Relaxed point defects in Cd3BeSe4 (P-43m)

Each is one defect in a periodic cell, named by the atoms that it adds and removes. Nearby atoms may have rearranged, and its site needn't be the most stable one. Unless it was free, the lattice is the bulk crystal's, which may come from another functional.

One Se vacancy (Be6Cd18Se23, charge +2), relaxed in r2SCAN+rVV10:
47
Lattice="-5.8545 -5.8545 5.8545 -5.8545 5.8545 5.8545 -5.8545 0 -11.709" pbc="T T T"
Se -7.179 1.264 -7.216
Cd -8.446 -2.603 -6.134
Be -11.706 -0.011 -5.848
Be -5.803 0.065 -5.843
Cd -8.823 2.85 -5.844
Se -4.528 1.357 -4.564
Se -7.069 -1.222 -4.484
Se -10.393 1.242 -4.538
Se -13.027 4.526 -4.523
Cd -2.961 -0.004 -2.967
Cd -11.692 2.854 -2.968
Cd -8.75 0.041 -2.9
Cd -11.984 -2.606 -2.595
Se -10.448 4.545 -1.352
Se -4.525 -1.283 -1.293
Se -13.051 1.268 -1.312
Se -7.155 1.346 -1.304
Se -10.338 -1.219 -1.221
Be -5.867 0.004 -0.008
Cd -8.801 2.924 0.008
Cd -8.749 -2.899 0.052
Be -11.683 0.065 0.067
Se -13.065 -1.31 1.259
Se -7.146 -1.287 1.333
Se -4.577 1.311 1.301
Se -7.179 4.548 1.301
Se -10.385 1.331 1.354
Cd -5.854 -2.97 2.865
Cd -11.704 -2.919 2.91
Cd -3.011 -0.005 2.882
Cd -5.894 2.902 2.899
Cd -8.768 -0.009 2.95
Cd -11.642 2.95 2.951
Cd -14.319 -0.286 3.246
Se -7.173 -4.545 4.526
Se -4.582 -1.371 4.544
Se -10.407 -1.309 4.532
Se -4.534 4.519 4.532
Se -7.147 1.291 4.56
Se -12.947 1.38 4.61
Be -6.23 5.476 5.478
Cd -8.845 -2.969 5.832
Cd -8.795 2.899 5.825
Be -11.684 -0.015 5.877
Se -7.166 -1.378 7.123
Se -10.38 1.293 7.152
Cd -8.8 -0.016 8.724

One Se vacancy (Be6Cd18Se23, charge -2), relaxed in r2SCAN+rVV10:
47
Lattice="-5.8545 -5.8545 5.8545 -5.8545 5.8545 5.8545 -5.8545 0 -11.709" pbc="T T T"
Cd -8.819 -0.091 -8.561
Se -7.065 1.452 -7.365
Se -10.311 -1.524 -6.906
Be -5.863 0.117 -6.018
Cd -8.686 2.952 -5.898
Be -11.688 -0.112 -5.747
Cd -8.794 -3.244 -5.198
Se -7.085 -1.194 -4.615
Se -10.349 1.34 -4.557
Se -4.578 1.412 -4.619
Se -12.866 -1.462 -4.377
Cd -11.544 -4.093 -4.113
Cd -3.051 0.014 -3.037
Cd -5.903 -2.885 -2.94
Cd -8.795 -0.067 -2.897
Cd -11.668 2.967 -2.917
Cd -14.494 -0.069 -2.818
Se -10.289 4.78 -1.543
Se -10.506 -1.362 -1.416
Se -4.55 -1.298 -1.278
Se -7.158 1.333 -1.294
Se -16.311 -1.192 -1.16
Se -13.005 1.419 -1.227
Cd -8.798 -2.805 -0.088
Be -11.65 -0.007 -0.069
Cd -8.833 3.055 -0.138
Be -0.316 0.024 0.043
Be -5.838 0.046 0.065
Se -1.479 -1.398 1.345
Se -13.047 -1.196 1.336
Se -10.354 1.39 1.281
Se -7.178 4.507 1.341
Se -7.12 -1.307 1.365
Se -4.509 1.31 1.431
Cd -14.682 0.634 2.594
Cd -11.754 -2.867 2.909
Cd -8.777 0.047 2.919
Cd -5.812 -2.932 3.027
Cd -5.826 2.969 3.045
Se -7.347 -4.539 4.471
Se -10.394 -1.282 4.567
Se -7.125 1.248 4.607
Se -12.969 1.336 4.627
Be -11.715 0.009 5.922
Cd -8.87 2.806 5.873
Cd -8.772 -2.856 5.958
Se -10.38 1.214 7.301

One Se vacancy (Be6Cd18Se23, charge +1, atomic moments summing to 0.4 μB), relaxed in r2SCAN+rVV10:
47
Lattice="-5.8545 -5.8545 5.8545 -5.8545 5.8545 5.8545 -5.8545 0 -11.709" pbc="T T T"
Se -7.163 1.308 -7.227
Se -10.323 -1.473 -7.011
Be -5.819 0.025 -5.915
Be -11.668 -0.057 -5.843
Cd -8.783 2.895 -5.816
Cd -8.796 -3.102 -5.521
Se -7.098 -1.299 -4.568
Se -4.595 1.38 -4.576
Se -12.975 -1.406 -4.547
Se -10.396 1.281 -4.517
Se -13.031 4.515 -4.522
Cd -14.59 -0.015 -2.952
Cd -3.008 0.018 -3.003
Cd -5.807 -2.902 -2.903
Cd -8.692 0.025 -2.946
Cd -11.672 2.915 -2.882
Cd -11.696 -2.792 -2.76
Se -10.34 4.703 -1.474
Se -4.505 -1.295 -1.286
Se -13.065 1.33 -1.269
Se -7.14 1.342 -1.291
Se -10.298 -1.235 -1.247
Cd -8.81 3.007 -0.091
Cd -8.713 -2.935 0.041
Be -11.707 0.039 0.013
Be -5.845 -0.004 0.013
Se -13.093 -1.222 1.302
Se -10.375 1.367 1.285
Se -7.186 4.55 1.307
Se -7.119 -1.315 1.356
Se -4.536 1.267 1.357
Cd -14.693 0.358 2.734
Cd -11.76 -2.856 2.924
Cd -5.782 -2.94 2.937
Cd -8.781 0.018 2.902
Cd -5.893 2.896 2.901
Cd -2.991 -0.084 2.988
Se -7.193 -4.555 4.508
Se -10.376 -1.307 4.539
Se -12.99 1.321 4.538
Se -4.54 4.526 4.535
Se -7.128 1.258 4.562
Be -6.24 5.479 5.485
Be -11.706 -0.023 5.85
Cd -8.788 2.862 5.841
Cd -8.829 -2.976 5.869
Se -10.385 1.267 7.176

One Se vacancy (Be6Cd18Se23, charge -1, atomic moments summing to 0.5 μB), relaxed in r2SCAN+rVV10:
47
Lattice="-5.8545 -5.8545 5.8545 -5.8545 5.8545 5.8545 -5.8545 0 -11.709" pbc="T T T"
Cd -8.821 -0.062 -8.592
Se -7.042 1.425 -7.355
Se -10.31 -1.503 -6.954
Be -5.862 0.067 -5.984
Cd -8.681 2.935 -5.888
Be -11.669 -0.104 -5.769
Cd -8.877 -3.235 -5.293
Se -7.147 -1.253 -4.597
Se -10.344 1.328 -4.554
Se -4.594 1.388 -4.589
Se -12.855 -1.48 -4.406
Cd -11.435 -3.893 -3.893
Cd -3.022 0.042 -2.988
Cd -5.88 -2.879 -2.929
Cd -14.492 -0.065 -2.858
Cd -8.81 -0.073 -2.864
Cd -11.655 2.938 -2.896
Se -10.302 4.739 -1.495
Se -10.545 -1.376 -1.415
Se -4.535 -1.289 -1.273
Se -7.166 1.326 -1.287
Se -16.279 -1.217 -1.197
Se -13.043 1.41 -1.221
Cd -8.835 -2.815 -0.076
Be -0.272 -0.061 -0.054
Be -11.665 -0.002 -0.054
Cd -8.811 3.037 -0.092
Be -5.846 0.036 0.058
Se -13.079 -1.184 1.343
Se -10.369 1.377 1.283
Se -7.175 4.553 1.344
Se -7.138 -1.316 1.352
Se -1.394 -1.34 1.36
Se -4.516 1.309 1.415
Cd -14.749 0.54 2.623
Cd -11.778 -2.869 2.915
Cd -8.776 0.045 2.918
Cd -5.794 -2.929 2.975
Cd -5.85 2.962 3.011
Se -7.268 -4.512 4.526
Se -10.408 -1.279 4.551
Se -13.019 1.347 4.577
Se -7.122 1.254 4.606
Cd -8.803 -2.848 5.944
Be -11.719 0.026 5.883
Cd -8.816 2.86 5.869
Se -10.352 1.235 7.254

One Se vacancy (Be6Cd18Se23, charge -3, atomic moments summing to 0.5 μB), relaxed in r2SCAN+rVV10:
47
Lattice="-5.8545 -5.8545 5.8545 -5.8545 5.8545 5.8545 -5.8545 0 -11.709" pbc="T T T"
Cd -8.789 -0.052 -8.581
Se -7.042 1.472 -7.358
Se -10.317 -1.467 -6.957
Be -5.868 0.115 -6.01
Cd -8.683 2.946 -5.883
Be -11.693 -0.102 -5.753
Cd -8.867 -3.273 -5.285
Se -7.11 -1.204 -4.634
Se -4.591 1.417 -4.607
Se -10.369 1.339 -4.547
Se -12.842 -1.478 -4.384
Cd -11.461 -4.164 -4.059
Cd -5.932 -2.886 -2.956
Cd -3.045 0.007 -3.048
Cd -8.801 -0.074 -2.906
Cd -11.67 2.981 -2.909
Cd -14.468 -0.087 -2.819
Se -10.293 4.763 -1.503
Se -10.511 -1.353 -1.4
Se -4.556 -1.307 -1.294
Se -7.155 1.324 -1.295
Se -12.988 1.409 -1.24
Se -16.302 -1.167 -1.15
Cd -8.807 -2.818 -0.094
Cd -8.861 3.023 -0.123
Be -11.658 -0.007 -0.044
Be -0.3 0.056 0.027
Be -5.832 0.041 0.051
Se -1.473 -1.387 1.318
Se -10.37 1.36 1.313
Se -7.169 4.485 1.341
Se -7.12 -1.31 1.358
Se -13.079 -1.152 1.367
Se -4.508 1.307 1.406
Cd -14.747 0.71 2.658
Cd -11.785 -2.849 2.902
Cd -8.778 0.028 2.933
Cd -5.794 -2.93 3.017
Cd -5.782 2.977 3.053
Se -7.343 -4.533 4.449
Se -10.395 -1.299 4.579
Se -12.952 1.337 4.649
Se -7.124 1.253 4.593
Be -11.706 -0.002 5.935
Cd -8.867 2.805 5.862
Cd -8.752 -2.863 5.96
Se -10.364 1.203 7.302

One interstitial Se atom (Be6Cd18Se25, charge -2), relaxed in r2SCAN+rVV10:
49
Lattice="-5.8545 -5.8545 5.8545 -5.8545 5.8545 5.8545 -5.8545 0 -11.709" pbc="T T T"
Cd -8.689 -0.049 -8.747
Se -7.103 1.472 -7.312
Be -5.732 0.207 -6.028
Cd -8.732 2.916 -5.813
Cd -8.877 -2.851 -5.668
Se -10.677 -4.782 -4.806
Se -6.964 -0.993 -4.792
Se -12.973 -1.299 -4.517
Se -10.389 1.296 -4.534
Cd -3.046 -0.041 -3.099
Cd -11.477 -2.837 -2.98
Se -8.761 -2.953 -2.949
Cd -6.066 -2.837 -2.893
Cd -8.763 -0.13 -2.944
Cd -11.698 2.933 -2.918
Cd -14.517 -0.042 -2.762
Se -10.326 4.611 -1.411
Se -4.589 -1.3 -1.343
Se -7.167 1.297 -1.325
Se -13.089 1.477 -1.196
Se -10.572 -1.003 -1.09
Cd -8.672 -2.843 -0.204
Be -5.833 0.021 -0.003
Cd -8.829 2.917 -0.049
Be -11.817 0.185 0.159
Se -10.312 -4.363 1.189
Se -7.137 -1.289 1.308
Se -4.456 1.245 1.307
Se -13.079 -1.246 1.4
Se -10.455 1.456 1.441
Se -7.158 4.377 1.385
Cd -5.851 -2.954 2.928
Cd -11.711 -2.922 2.915
Cd -8.868 -0.05 2.89
Cd -14.629 0.212 2.922
Cd -5.846 2.743 2.928
Se -7.249 -4.664 4.381
Se -4.563 -1.29 4.548
Se -7.244 1.243 4.542
Se -4.552 4.389 4.478
Se -10.296 -1.454 4.608
Se -12.749 1.076 4.812
Be -6.003 5.659 5.69
Cd -8.941 2.821 5.817
Cd -8.624 -3.024 5.879
Be -5.873 0.02 5.858
Be -11.577 -0.195 6.03
Se -7.276 4.387 7.1
Se -10.316 1.189 7.325

One interstitial Se atom (Be6Cd18Se25, charge -1, atomic moments summing to 0.7 μB), relaxed in r2SCAN+rVV10:
49
Lattice="-5.8545 -5.8545 5.8545 -5.8545 5.8545 5.8545 -5.8545 0 -11.709" pbc="T T T"
Cd -8.7 -0.045 -8.756
Se -7.1 1.452 -7.297
Be -5.728 0.235 -5.995
Cd -8.73 2.911 -5.821
Cd -8.865 -2.838 -5.715
Se -10.651 -4.754 -4.772
Se -6.981 -1.015 -4.776
Se -12.983 -1.292 -4.526
Se -10.384 1.3 -4.53
Se -8.781 -2.955 -2.959
Cd -11.533 -2.817 -2.962
Cd -3.002 -0.033 -3.048
Cd -6.033 -2.816 -2.911
Cd -8.773 -0.099 -2.938
Cd -11.694 2.93 -2.911
Cd -14.558 -0.029 -2.809
Se -10.342 4.616 -1.383
Se -4.582 -1.296 -1.337
Se -7.173 1.298 -1.331
Se -13.101 1.46 -1.219
Se -10.563 -1.033 -1.096
Cd -8.678 -2.84 -0.167
Be -5.835 0.019 -0.002
Cd -8.825 2.914 -0.042
Be -11.812 0.218 0.141
Se -10.291 -4.38 1.218
Se -7.138 -1.291 1.309
Se -4.464 1.248 1.302
Se -13.062 -1.242 1.376
Se -10.454 1.449 1.434
Se -7.165 4.384 1.384
Cd -5.853 -2.958 2.928
Cd -11.711 -2.927 2.91
Cd -8.859 -0.048 2.897
Cd -14.632 0.185 2.921
Cd -5.847 2.746 2.927
Se -7.187 -4.667 4.446
Se -4.566 -1.289 4.542
Se -7.236 1.246 4.545
Se -4.537 4.389 4.475
Se -10.302 -1.461 4.592
Se -12.772 1.094 4.767
Be -5.962 5.608 5.726
Cd -8.925 2.823 5.812
Cd -8.637 -3.025 5.881
Be -5.871 0.02 5.856
Be -11.607 -0.235 5.99
Se -7.265 4.382 7.116
Se -10.37 1.193 7.265

Se in place of one Be atom (Be5Cd18Se25, charge +1, atomic moments summing to 0.6 μB), relaxed in r2SCAN+rVV10:
48
Lattice="-5.8545 -5.8545 5.8545 -5.8545 5.8545 5.8545 -5.8545 0 -11.709" pbc="T T T"
Se -7.127 1.265 -7.216
Cd -8.715 -2.795 -5.924
Be -5.825 -0.001 -5.869
Cd -8.671 2.809 -5.789
Se -11.4 5.521 -5.523
Se -4.568 1.352 -4.602
Se -7.142 -1.255 -4.541
Se -10.41 1.312 -4.539
Se -10.178 -4.273 -4.278
Cd -2.974 0.027 -3.008
Cd -5.872 -2.912 -2.946
Cd -8.787 0.008 -2.928
Cd -11.805 -2.77 -2.819
Cd -11.665 2.803 -2.799
Se -4.55 -1.282 -1.366
Se -10.401 -1.235 -1.268
Se -7.163 1.324 -1.341
Se -10.394 4.534 -1.319
Se -13.076 1.266 -1.239
Be -5.859 0.008 -0.059
Cd -8.79 -2.891 -0.01
Cd -8.788 2.9 -0.016
Be -11.721 0.006 0.066
Se -4.518 1.301 1.217
Se -13.043 -1.313 1.336
Se -7.182 -1.242 1.259
Se -10.414 1.331 1.323
Se -7.2 4.555 1.278
Cd -5.887 -2.85 2.845
Cd -5.969 2.819 2.757
Cd -11.695 -2.922 2.925
Cd -8.793 0.007 2.913
Cd -3.052 0.105 2.987
Cd -14.53 -0.023 3.055
Se -4.343 4.267 4.3
Se -7.265 -4.429 4.394
Se -10.433 -1.259 4.52
Se -4.593 -1.303 4.542
Se -7.163 1.313 4.525
Se -12.979 1.367 4.599
Cd -8.916 2.833 5.71
Cd -8.814 -2.87 5.784
Be -11.718 0.009 5.865
Be -5.859 0.016 5.855
Se -7.169 -1.302 7.12
Se -10.43 1.302 7.189
Se -7.409 4.287 7.376
Cd -8.715 0.08 8.696

Cd in place of one Se atom (Be6Cd19Se23, charge +2), loosely relaxed in r2SCAN+rVV10:
48
Lattice="-5.8545 -5.8545 5.8545 -5.8545 5.8545 5.8545 -5.8545 0 -11.709" pbc="T T T"
Se -7.165 -1.312 -10.376
Se -7.17 1.298 -7.211
Se -10.391 4.538 -7.159
Se -10.417 -1.378 -7.129
Cd -8.596 -2.765 -5.912
Be -5.828 0.059 -5.864
Be -11.698 -0.014 -5.835
Cd -8.798 2.873 -5.819
Cd -10.556 -4.68 -4.706
Se -12.995 -1.38 -4.565
Se -4.561 1.381 -4.579
Se -7.085 -1.24 -4.502
Se -10.384 1.258 -4.529
Cd -3.002 0.007 -2.999
Cd -8.731 0.035 -2.892
Cd -11.669 2.876 -2.942
Cd -11.769 -2.752 -2.736
Se -10.423 4.581 -1.358
Se -4.517 -1.275 -1.287
Se -13.043 1.301 -1.299
Se -7.143 1.353 -1.293
Se -10.34 -1.23 -1.237
Cd -8.739 -2.891 0.043
Be -5.858 0.015 0.005
Be -11.692 0.056 0.045
Cd -8.788 2.952 -0.008
Se -13.065 -1.277 1.283
Se -7.141 -1.279 1.341
Se -10.381 1.343 1.329
Se -4.552 1.305 1.325
Se -7.174 4.565 1.316
Cd -11.716 -2.89 2.927
Cd -5.832 -2.947 2.872
Cd -8.765 0.022 2.946
Cd -2.997 -0.006 2.938
Cd -5.898 2.902 2.893
Cd -11.646 2.954 2.948
Cd -14.456 -0.068 3.103
Se -7.185 -4.54 4.521
Se -10.393 -1.292 4.538
Se -7.134 1.308 4.58
Se -12.951 1.376 4.602
Be -6.306 5.419 5.415
Cd -8.814 2.891 5.831
Cd -8.844 -2.944 5.856
Be -11.686 -0.008 5.874
Se -10.371 1.281 7.179
Cd -8.753 -0.014 8.744

Cd in place of one Se atom (Be6Cd19Se23, charge +4), relaxed in r2SCAN+rVV10:
48
Lattice="-5.8545 -5.8545 5.8545 -5.8545 5.8545 5.8545 -5.8545 0 -11.709" pbc="T T T"
Cd -5.77 0.14 -8.996
Se -7.227 1.339 -7.178
Cd -8.447 -2.611 -6.106
Be -5.782 0.087 -5.778
Cd -8.977 3.068 -5.745
Se -10.337 1.226 -4.587
Se -4.486 1.377 -4.594
Se -7.045 -1.211 -4.509
Cd -2.944 0.014 -2.991
Cd -11.698 2.685 -2.961
Cd -5.754 -2.847 -2.914
Cd -8.715 0.039 -2.918
Cd -12.02 -2.423 -2.54
Se -7.066 1.31 -1.374
Se -10.365 4.529 -1.369
Se -4.471 -1.254 -1.295
Se -13.075 1.248 -1.279
Se -10.287 -1.172 -1.209
Cd -8.717 -2.877 0.037
Be -5.84 -0.002 -0.014
Be -11.64 0.091 0.054
Cd -8.608 2.761 0.089
Se -12.991 -1.329 1.232
Se -7.131 -1.257 1.309
Se -10.381 1.375 1.343
Se -4.585 1.35 1.271
Se -7.189 4.577 1.264
Cd -5.891 -2.937 2.849
Cd -11.623 -2.913 2.9
Cd -8.748 0.006 2.918
Cd -3.209 -0.021 2.916
Cd -5.903 2.94 2.86
Cd -14.095 -0.319 3.287
Se -7.207 -4.498 4.512
Se -10.395 -1.26 4.507
Se -7.102 1.309 4.531
Se -4.612 -1.423 4.594
Se -12.889 1.441 4.615
Be -6.306 5.484 5.363
Cd -8.97 2.697 5.637
Cd -8.872 -2.929 5.804
Be -11.675 -0.003 5.858
Be -5.857 -0.004 5.85
Se -7.169 -1.364 7.096
Se -7.243 4.47 7.099
Se -10.425 1.274 7.198
Cd -8.763 0.007 8.685
Se -10.427 -1.26 10.322

Cd in place of one Se atom (Be6Cd19Se23, charge -2), relaxed in r2SCAN+rVV10:
48
Lattice="-5.8545 -5.8545 5.8545 -5.8545 5.8545 5.8545 -5.8545 0 -11.709" pbc="T T T"
Cd -8.836 -0.109 -8.719
Se -10.283 -1.494 -6.988
Se -7.404 1.298 -7.025
Be -5.909 0.026 -5.924
Be -11.686 -0.153 -5.792
Cd -8.857 3.055 -5.718
Cd -8.533 -3.306 -5.496
Cd -10.963 -4.436 -4.898
Se -4.666 1.425 -4.626
Se -7.056 -1.279 -4.526
Se -10.421 1.287 -4.519
Se -12.824 -1.534 -4.407
Cd -8.908 -4.878 -3.107
Cd -3.159 -0.077 -3.144
Cd -8.774 -0.044 -2.953
Cd -14.506 -0.142 -2.913
Cd -11.632 3.039 -2.949
Cd -5.891 -2.953 -2.85
Cd -11.268 -3.333 -2.435
Se -10.329 4.77 -1.469
Se -12.873 1.291 -1.425
Se -4.536 -1.344 -1.27
Se -7.177 1.319 -1.311
Se -10.328 -1.209 -1.147
Cd -8.909 2.989 -0.151
Be -5.843 0.007 0.002
Cd -8.698 -2.895 0.075
Be -11.73 0.034 0.058
Se -4.498 1.262 1.303
Se -10.39 1.365 1.347
Se -7.219 4.42 1.32
Se -7.077 -1.294 1.402
Se -13.175 -1.093 1.43
Cd -11.838 -2.825 2.892
Cd -8.816 -0.02 2.941
Cd -5.88 2.781 2.922
Cd -5.772 -2.966 3.025
Se -7.425 -4.596 4.285
Se -4.637 4.491 4.465
Se -10.389 -1.368 4.591
Se -7.159 1.187 4.603
Se -12.947 1.281 4.701
Be -6.213 5.713 5.518
Cd -8.691 -2.938 5.913
Be -11.705 -0.097 5.941
Cd -8.849 2.769 5.9
Se -7.275 4.481 7.095
Se -10.391 1.171 7.276

Cd in place of one Se atom (Be6Cd19Se23, charge -4), relaxed in r2SCAN+rVV10:
48
Lattice="-5.8545 -5.8545 5.8545 -5.8545 5.8545 5.8545 -5.8545 0 -11.709" pbc="T T T"
Cd -8.752 -0.083 -8.633
Se -6.938 1.421 -7.456
Se -10.436 4.42 -7.124
Se -10.371 -1.367 -7.004
Be -5.765 0.059 -6.086
Cd -8.679 2.702 -5.925
Cd -9.045 -3.131 -5.011
Se -7.072 -1.151 -4.7
Se -4.505 1.328 -4.658
Se -10.507 1.331 -4.524
Cd -11.037 -4.957 -4.208
Cd -11.151 -2.459 -3.218
Cd -6.023 -2.834 -2.965
Cd -8.745 0.027 -3.049
Cd -2.965 -0.024 -3.029
Cd -5.808 2.876 -2.941
Cd -11.802 2.875 -2.8
Cd -14.629 0.078 -2.682
Se -10.276 4.622 -1.511
Se -4.564 -1.337 -1.334
Se -7.12 1.283 -1.301
Se -10.314 -1.028 -1.153
Se -13.148 1.449 -1.041
Cd -8.769 -2.888 -0.09
Cd -8.94 2.865 -0.132
Be -5.825 -0.026 0.004
Be -11.776 0.07 0.117
Se -12.973 -1.409 1.307
Se -7.136 -1.324 1.342
Se -4.484 1.202 1.326
Se -7.221 4.4 1.272
Se -10.452 1.348 1.44
Cd -14.429 0.455 2.609
Cd -8.826 -0.055 2.932
Cd -5.784 2.878 2.868
Cd -5.838 -2.899 3.063
Se -7.236 -4.653 4.503
Se -7.192 1.303 4.472
Se -10.382 -1.378 4.609
Se -12.909 1.296 4.664
Be -5.918 0.004 5.845
Cd -8.992 2.692 5.824
Be -6.112 5.536 5.768
Cd -8.696 -2.985 5.944
Be -11.729 -0.084 5.949
Se -7.409 4.284 7.14
Se -7.309 -1.144 7.203
Se -10.502 1.196 7.327

Cd in place of one Se atom (Be6Cd19Se23, charge +1, atomic moments summing to 0.5 μB), relaxed in r2SCAN+rVV10:
48
Lattice="-5.8545 -5.8545 5.8545 -5.8545 5.8545 5.8545 -5.8545 0 -11.709" pbc="T T T"
Se -7.166 1.32 -7.247
Se -10.363 -1.429 -7.067
Be -5.822 0.064 -5.926
Be -11.682 -0.044 -5.833
Cd -8.792 2.912 -5.845
Cd -8.646 -2.88 -5.665
Cd -10.64 -4.722 -4.752
Se -4.594 1.401 -4.604
Se -12.965 -1.401 -4.532
Se -7.05 -1.213 -4.515
Se -10.389 1.283 -4.536
Cd -3.034 0.008 -3.04
Cd -5.801 -2.899 -2.906
Cd -14.593 -0.047 -2.915
Cd -8.729 0.046 -2.919
Cd -11.692 2.914 -2.933
Cd -11.632 -2.796 -2.764
Se -10.371 4.649 -1.431
Se -4.511 -1.291 -1.296
Se -13.048 1.334 -1.274
Se -7.139 1.346 -1.295
Se -10.321 -1.206 -1.223
Cd -8.807 2.976 -0.062
Be -5.842 0.001 -0.003
Be -11.716 0.055 0.044
Cd -8.727 -2.888 0.052
Se -13.093 -1.235 1.315
Se -4.529 1.275 1.323
Se -10.38 1.356 1.313
Se -7.189 4.531 1.312
Se -7.118 -1.284 1.355
Cd -5.823 -2.953 2.917
Cd -11.743 -2.867 2.925
Cd -2.981 -0.071 2.946
Cd -8.775 0.015 2.933
Cd -5.893 2.864 2.884
Cd -14.534 0.246 2.969
Se -7.262 -4.561 4.443
Se -10.386 -1.304 4.548
Se -4.579 4.495 4.51
Se -7.133 1.266 4.576
Se -12.92 1.376 4.637
Be -6.204 5.577 5.551
Cd -8.838 2.836 5.832
Cd -8.811 -2.958 5.855
Be -11.689 -0.037 5.897
Se -10.376 1.241 7.214
Se -7.236 4.468 7.154

Cd in place of one Se atom (Be6Cd19Se23, charge +3, atomic moments summing to 0.5 μB), relaxed in r2SCAN+rVV10:
48
Lattice="-5.8545 -5.8545 5.8545 -5.8545 5.8545 5.8545 -5.8545 0 -11.709" pbc="T T T"
Cd -5.42 0.442 -9.294
Se -7.206 1.28 -7.209
Cd -8.498 -2.651 -6.06
Be -11.714 -0.008 -5.846
Be -5.828 0.054 -5.815
Cd -8.858 2.952 -5.81
Se -10.36 1.242 -4.565
Se -4.536 1.365 -4.593
Se -7.076 -1.234 -4.481
Cd -2.973 0.014 -2.994
Cd -11.706 2.754 -2.952
Cd -8.747 0.032 -2.89
Cd -11.846 -2.61 -2.696
Se -10.434 4.537 -1.365
Se -4.501 -1.261 -1.292
Se -13.078 1.26 -1.284
Se -7.114 1.326 -1.335
Se -10.329 -1.212 -1.211
Cd -8.733 -2.889 0.048
Be -5.856 0.005 0
Cd -8.699 2.877 0.023
Be -11.679 0.07 0.055
Se -13.029 -1.309 1.263
Se -7.14 -1.273 1.33
Se -1.341 -1.332 1.323
Se -4.571 1.328 1.295
Se -10.379 1.364 1.32
Se -7.181 4.573 1.291
Cd -5.878 -2.965 2.86
Cd -11.673 -2.91 2.914
Cd -8.764 0.016 2.928
Cd -3.129 -0.024 2.934
Cd -5.9 2.921 2.876
Cd -11.621 2.964 2.952
Cd -14.288 -0.164 3.174
Se -7.206 -4.531 4.514
Se -10.393 -1.283 4.518
Se -4.559 4.541 4.515
Se -4.614 -1.414 4.588
Se -7.125 1.31 4.553
Se -12.919 1.403 4.621
Be -6.264 5.487 5.422
Cd -8.888 2.805 5.73
Cd -8.851 -2.94 5.823
Be -11.674 -0.016 5.866
Se -7.173 -1.359 7.12
Se -10.392 1.275 7.184
Cd -8.783 -0.023 8.731

Cd in place of one Se atom (Be6Cd19Se23, charge -1, atomic moments summing to 0.5 μB), relaxed in r2SCAN+rVV10:
48
Lattice="-5.8545 -5.8545 5.8545 -5.8545 5.8545 5.8545 -5.8545 0 -11.709" pbc="T T T"
Cd -8.832 -0.127 -8.723
Se -7.301 1.327 -7.14
Se -10.283 -1.514 -6.979
Be -5.896 0.043 -5.945
Be -11.67 -0.159 -5.775
Cd -8.824 3.005 -5.764
Cd -8.575 -3.165 -5.451
Cd -10.961 -4.501 -4.95
Se -4.684 1.442 -4.629
Se -7.044 -1.251 -4.499
Se -10.406 1.281 -4.514
Se -12.825 -1.548 -4.396
Cd -3.173 -0.06 -3.15
Cd -14.523 -0.148 -2.899
Cd -8.758 -0.006 -2.922
Cd -11.671 2.991 -2.935
Cd -5.871 -2.952 -2.831
Cd -11.259 -3.153 -2.554
Se -10.349 4.752 -1.481
Se -4.524 -1.342 -1.27
Se -12.965 1.316 -1.341
Se -7.159 1.332 -1.296
Se -10.315 -1.186 -1.124
Cd -8.882 3.001 -0.135
Be -5.836 -0.005 0.007
Cd -8.69 -2.901 0.097
Be -11.753 0.048 0.082
Se -4.496 1.247 1.318
Se -10.391 1.378 1.343
Se -7.219 4.441 1.33
Se -7.074 -1.298 1.406
Se -13.205 -1.095 1.423
Cd -14.797 0.83 2.8
Cd -11.835 -2.804 2.912
Cd -8.806 -0.012 2.938
Cd -5.898 2.768 2.913
Cd -5.778 -2.984 3.006
Se -7.424 -4.604 4.286
Se -4.632 4.457 4.464
Se -10.378 -1.356 4.59
Se -7.142 1.168 4.619
Se -12.958 1.281 4.692
Be -6.232 5.655 5.484
Cd -8.711 -2.956 5.906
Be -11.704 -0.096 5.939
Cd -8.844 2.763 5.881
Se -7.269 4.461 7.101
Se -10.376 1.169 7.269

Cd in place of one Se atom (Be6Cd19Se23, charge -3, atomic moments summing to 0.5 μB), relaxed in r2SCAN+rVV10:
48
Lattice="-5.8545 -5.8545 5.8545 -5.8545 5.8545 5.8545 -5.8545 0 -11.709" pbc="T T T"
Cd -8.771 -0.113 -8.632
Se -6.989 1.409 -7.426
Se -10.352 -1.404 -6.967
Be -5.794 0.053 -6.073
Cd -8.69 2.77 -5.936
Cd -8.977 -3.119 -4.919
Se -7.067 -1.166 -4.653
Se -4.517 1.317 -4.647
Se -10.449 1.329 -4.545
Cd -11.024 -4.904 -4.31
Cd -11.237 -2.447 -3.249
Cd -8.735 0.028 -3.006
Cd -2.98 -0.014 -3.008
Cd -5.983 -2.856 -2.936
Cd -5.797 2.867 -2.921
Cd -11.768 2.869 -2.822
Cd -14.652 0.114 -2.684
Se -10.292 4.64 -1.516
Se -4.559 -1.336 -1.313
Se -7.131 1.3 -1.277
Se -10.318 -1.079 -1.175
Se -13.127 1.454 -1.057
Cd -8.757 -2.909 -0.068
Cd -8.913 2.92 -0.121
Be -5.833 -0.029 0.022
Be -11.751 0.065 0.078
Se -12.936 -1.434 1.28
Se -4.477 1.202 1.332
Se -7.226 4.431 1.285
Se -7.14 -1.334 1.352
Se -10.432 1.366 1.4
Cd -14.432 0.372 2.565
Cd -5.809 2.867 2.845
Cd -8.823 -0.035 2.923
Cd -5.842 -2.895 3.078
Se -7.242 -4.653 4.521
Se -7.183 1.306 4.476
Se -10.376 -1.365 4.601
Se -12.937 1.275 4.63
Se -4.59 4.411 4.552
Be -5.901 0.003 5.838
Cd -8.984 2.686 5.834
Be -6.134 5.493 5.771
Cd -8.704 -2.975 5.945
Be -11.737 -0.071 5.933
Se -7.34 -1.1 7.188
Se -7.405 4.267 7.159
Se -10.523 1.214 7.319
